Relaxed structures: P6/mmm NdGa2(0001) on Fm-3m CoSi2(111)

3 cells of NdGa2(0001) on 4 of CoSi2(111), with [01-10] along [10-1]; the film is strained by +2.4% and +2.4% in the plane and −2.7% along its normal. The learned potential PET-MAD placed the film on the substrate, for up to three pairs of terminations. DFT then relaxed up to 6 Å on each side of the interface, with the rest of the substrate held and the rest of the film rigid, and the same atoms of each slab alone.

The interface (16 Co, 18 Ga, 9 Nd and 32 Si atoms), relaxed in r2SCAN+rVV10:
75
Lattice="7.5065 0 0 -3.7533 6.5009 0 0 0 38.4" pbc="T T F"
Si -0.005 2.168 7.573
Si 3.748 2.168 7.573
Si -1.882 5.418 7.573
Si 1.871 5.418 7.573
Co 1.873 3.248 8.19
Co 5.626 3.248 8.19
Co -0.004 6.499 8.19
Co 3.749 6.499 8.19
Si 1.873 1.083 8.967
Si 5.626 1.083 8.967
Si -0.004 4.333 8.967
Si 3.749 4.333 8.967
Si 3.75 0.002 10.491
Si 7.504 0.002 10.491
Si 1.874 3.252 10.491
Si 5.627 3.252 10.491
Co 1.87 1.084 11.264
Co 5.623 1.084 11.264
Co -0.007 4.334 11.264
Co 3.747 4.334 11.264
Si -0.003 2.168 12.03
Si 3.75 2.168 12.03
Si -1.88 5.418 12.03
Si 1.873 5.418 12.03
Si 1.889 1.075 13.561
Si 5.644 1.073 13.566
Si 0.005 4.33 13.562
Si 3.766 4.325 13.561
Co 0.009 2.166 14.324
Co 3.774 2.154 14.325
Co -1.868 5.412 14.334
Co 1.882 5.407 14.324
Si 1.892 3.24 15.064
Si -1.865 3.251 15.104
Si -3.749 6.497 15.082
Si 0.005 6.489 15.103
Si 0.044 2.186 16.593
Si 3.742 2.173 16.587
Si -1.876 5.415 16.605
Si 1.882 5.365 16.593
Co 7.5 0.001 17.394
Co 1.923 3.219 17.397
Co -1.857 3.271 17.439
Co -0.005 6.471 17.438
Si 5.61 1.097 17.726
Si 1.849 1.064 18.054
Si 0.105 4.275 18.087
Si 3.745 4.363 18.065
Nd -1.683 5.281 20.161
Nd 2.259 3.001 20.358
Nd 6.106 0.745 20.457
Ga 1.019 0.838 22.425
Ga 3.518 0.818 22.387
Ga -0.265 3.015 22.391
Ga 4.773 2.982 22.395
Ga 3.508 5.137 22.422
Ga 0.969 5.156 22.407
Nd 2.256 2.99 24.541
Nd -1.498 5.157 24.542
Nd 6.007 0.822 24.555
Ga 1.005 0.822 26.571
Ga 3.507 0.822 26.571
Ga -0.247 2.989 26.571
Ga 4.758 2.989 26.571
Ga 1.004 5.156 26.571
Ga 3.507 5.156 26.571
Nd 6.014 0.823 28.759
Nd 2.261 2.99 28.759
Nd -1.492 5.156 28.759
Ga 1.004 0.814 30.584
Ga 3.508 0.814 30.583
Ga -0.245 2.981 30.583
Ga 4.758 2.981 30.584
Ga 1.004 5.148 30.584
Ga 3.508 5.148 30.583

The strained slab of P6/mmm NdGa2(0001) alone (18 Ga and 9 Nd atoms), relaxed in r2SCAN+rVV10:
27
Lattice="7.5065 0 0 -3.7533 6.5009 0 0 0 24" pbc="T T F"
Nd 6.039 0.808 7.165
Nd 2.285 2.975 7.165
Nd -1.468 5.142 7.165
Ga 1.034 0.807 8.977
Ga 3.537 0.808 8.976
Ga -0.216 2.975 8.976
Ga 4.787 2.974 8.977
Ga 1.034 5.141 8.977
Ga 3.537 5.142 8.976
Nd 6.039 0.808 11.146
Nd 2.285 2.975 11.146
Nd -1.468 5.142 11.146
Ga 1.034 0.808 13.14
Ga 3.536 0.808 13.14
Ga -0.217 2.975 13.14
Ga 4.787 2.975 13.14
Ga 1.034 5.142 13.14
Ga 3.536 5.142 13.14
Nd 6.044 0.808 15.328
Nd 2.29 2.975 15.328
Nd -1.463 5.142 15.328
Ga 1.034 0.799 17.153
Ga 3.537 0.8 17.152
Ga -0.216 2.967 17.152
Ga 4.787 2.966 17.153
Ga 1.034 5.133 17.153
Ga 3.537 5.133 17.152

The interface (16 Co, 18 Ga, 9 Nd and 32 Si atoms), relaxed in r2SCAN+rVV10:
75
Lattice="7.5065 0 0 -3.7533 6.5009 0 0 0 36" pbc="T T F"
Si -0.005 2.168 6.509
Si 3.748 2.168 6.509
Si -1.882 5.418 6.509
Si 1.871 5.418 6.509
Co 1.873 3.248 7.126
Co 5.626 3.248 7.126
Co -0.004 6.499 7.126
Co 3.749 6.499 7.126
Si 1.873 1.083 7.903
Si 5.626 1.083 7.903
Si -0.004 4.333 7.903
Si 3.749 4.333 7.903
Si 3.75 0.002 9.426
Si 7.504 0.002 9.426
Si 1.874 3.252 9.426
Si 5.627 3.252 9.426
Co 1.87 1.084 10.199
Co 5.623 1.084 10.199
Co -0.007 4.334 10.199
Co 3.747 4.334 10.199
Si -0.003 2.168 10.966
Si 3.75 2.168 10.966
Si -1.88 5.418 10.966
Si 1.873 5.418 10.966
Si 1.901 1.092 12.489
Si 5.606 1.095 12.492
Si 0.003 4.329 12.475
Si 3.756 4.303 12.489
Co -0.001 2.187 13.268
Co 3.752 2.164 13.346
Co -1.854 5.401 13.266
Co 1.857 5.403 13.27
Si -3.752 6.498 13.812
Si 1.873 3.248 14.068
Si 5.628 3.248 14.069
Si -0.002 6.499 14.07
Si -0.006 2.234 15.525
Si -1.822 5.381 15.524
Si 1.81 5.381 15.526
Si 3.748 2.164 15.638
Co 3.748 6.498 15.988
Co -1.849 3.266 16.496
Co 1.839 3.266 16.495
Co -0.005 6.46 16.496
Si 1.795 1.035 16.801
Si 5.703 1.036 16.801
Si 3.749 4.42 16.801
Si -0.004 4.331 17.095
Ga -1.268 2.197 18.942
Ga 1.26 2.199 18.941
Ga -2.481 4.298 18.941
Ga 2.473 4.299 18.94
Ga -1.216 6.49 18.943
Ga 1.21 6.489 18.941
Nd 3.755 6.492 20.843
Nd -0.008 4.331 20.91
Nd 3.748 2.161 20.963
Ga 1.247 2.161 23
Ga 6.251 2.161 23
Ga 2.498 4.328 23
Ga 5 4.328 23
Ga -1.256 6.495 23
Ga 1.247 6.495 23
Nd 3.755 2.161 25.143
Nd 0.002 4.328 25.143
Nd 3.755 6.495 25.143
Ga 6.251 2.156 27.419
Ga 2.498 4.323 27.419
Ga -1.255 6.49 27.419
Ga 1.246 2.156 27.456
Ga 5 4.323 27.456
Ga 1.246 6.49 27.456
Nd 3.748 2.161 29.321
Nd -0.006 4.328 29.321
Nd 3.748 6.495 29.321

The strained slab of P6/mmm NdGa2(0001) alone (18 Ga and 9 Nd atoms), relaxed in r2SCAN+rVV10:
27
Lattice="7.5065 0 0 -3.7533 6.5009 0 0 0 24" pbc="T T F"
Ga 1.245 2.148 6.974
Ga 6.249 2.148 6.975
Ga 2.495 4.314 6.975
Ga 4.998 4.315 6.974
Ga -1.258 6.481 6.975
Ga 1.244 6.482 6.974
Nd 3.747 2.147 8.716
Nd -0.007 4.314 8.716
Nd 3.747 6.481 8.716
Ga 1.244 2.148 10.845
Ga 6.248 2.148 10.845
Ga 2.495 4.315 10.845
Ga 4.997 4.315 10.845
Ga -1.259 6.482 10.845
Ga 1.244 6.482 10.845
Nd 3.752 2.148 12.988
Nd -0.001 4.315 12.988
Nd 3.752 6.482 12.988
Ga 1.243 2.143 15.302
Ga 6.248 2.143 15.264
Ga 2.495 4.31 15.264
Ga 4.996 4.31 15.302
Ga -1.258 6.477 15.264
Ga 1.243 6.477 15.302
Nd 3.745 2.148 17.166
Nd -0.009 4.315 17.166
Nd 3.745 6.482 17.166
